Relaxed surfaces of Lu5Bi3S12 (Pm)

Miller indices refer to the conventional cell with roughly a = 11.0 Å, b = 3.9 Å, c = 11.2 Å, beta = 109.0°. A slab's termination, or an adsorbate's site, needn't be the most stable one. Unless it was free, the lattice is the bulk crystal's, which may come from another functional.

A (20-1) slab (6 Bi, 10 Lu and 24 S atoms), relaxed in r2SCAN+rVV10 with the first 18 atoms held:
40
Lattice="3.9099 0 0 0 21.554 0 0 0 24.654" pbc="T T F"
Bi 1.955 5.049 10.42
S 1.955 8.039 10.364
S 0 18.451 10.599
S 1.955 15.633 10.847
Lu 0 9.713 10.876
S 1.955 11.582 10.937
S 1.955 0.351 11.071
Bi 0 13.803 11.546
S 0 3.633 11.569
Bi 1.955 17.616 13.085
S 1.955 5.939 13.2
S 0 9.362 13.531
Lu 1.955 0.171 13.737
S 0 15.822 13.69
S 0 19.928 13.691
S 1.955 12.826 14.024
S 0 1.919 14.261
Lu 0 4.623 14.312
S 1.955 17.588 7.644
Bi 1.955 7.801 7.791
S 0 6.07 7.931
S 0 10.29 8.099
S 0 21.11 8.069
Lu 1.955 12.041 8.448
S 1.955 3.091 8.604
S 0 13.8 8.551
Lu 0 16.547 8.882
Lu 1.955 19.841 9.21
Lu 0 1.628 9.615
Lu 1.955 7.97 14.978
Lu 0 11.276 15.376
Bi 1.955 14.608 15.87
S 0 6.6 16.033
S 1.955 17.813 16.036
Lu 0 19.488 16.174
S 1.955 3.874 16.518
S 1.955 10.091 16.541
S 1.955 21.311 16.539
Bi 0 2.097 16.831
S 0 13.392 17.149

A (20-1) slab (9 Bi, 15 Lu and 36 S atoms), relaxed in r2SCAN+rVV10 with the first 24 atoms held:
60
Lattice="3.9099 0 0 0 21.554 0 0 0 30.1188" pbc="T T F"
Bi 0 13.803 11.546
S 0 3.633 11.569
Bi 1.955 17.616 13.085
S 1.955 5.939 13.2
S 0 9.362 13.531
Lu 1.955 0.171 13.737
S 0 15.822 13.69
S 0 19.928 13.691
S 1.955 12.826 14.024
S 0 1.919 14.261
Lu 0 4.623 14.312
Lu 1.955 8.016 14.842
Lu 0 11.423 15.216
S 1.955 17.828 15.829
Bi 1.955 14.838 15.885
S 0 6.686 16.064
S 1.955 3.868 16.312
Lu 0 19.502 16.34
S 1.955 21.371 16.402
S 1.955 10.14 16.535
Bi 0 2.038 17.01
S 0 13.422 17.034
Bi 1.955 5.851 18.55
S 1.955 15.728 18.665
S 1.955 17.503 7.702
Bi 1.955 7.756 7.808
S 0 6.011 7.867
S 0 10.221 8.116
S 0 20.963 8.132
S 1.955 2.802 8.524
Lu 1.955 11.98 8.481
S 0 13.731 8.545
Lu 0 16.473 8.942
Lu 1.955 19.709 9.298
Lu 0 1.416 9.721
Bi 1.955 4.721 10.191
S 1.955 7.967 10.369
S 0 18.349 10.717
Lu 0 9.652 10.868
S 1.955 15.522 10.881
S 1.955 11.498 10.967
S 1.955 0.228 11.126
S 0 19.184 18.946
S 0 8.341 19.084
S 0 4.154 19.176
Lu 1.955 10.11 19.185
S 1.955 1.104 19.427
S 0 11.879 19.758
Lu 0 14.678 19.915
Lu 1.955 17.911 20.38
Lu 0 21.13 20.767
Bi 1.955 2.864 21.304
S 1.955 6.165 21.449
Lu 0 7.843 21.559
S 0 16.601 21.552
S 1.955 9.662 21.958
S 1.955 19.977 21.967
S 1.955 13.782 22.085
Bi 0 11.994 22.324
S 0 1.657 22.579
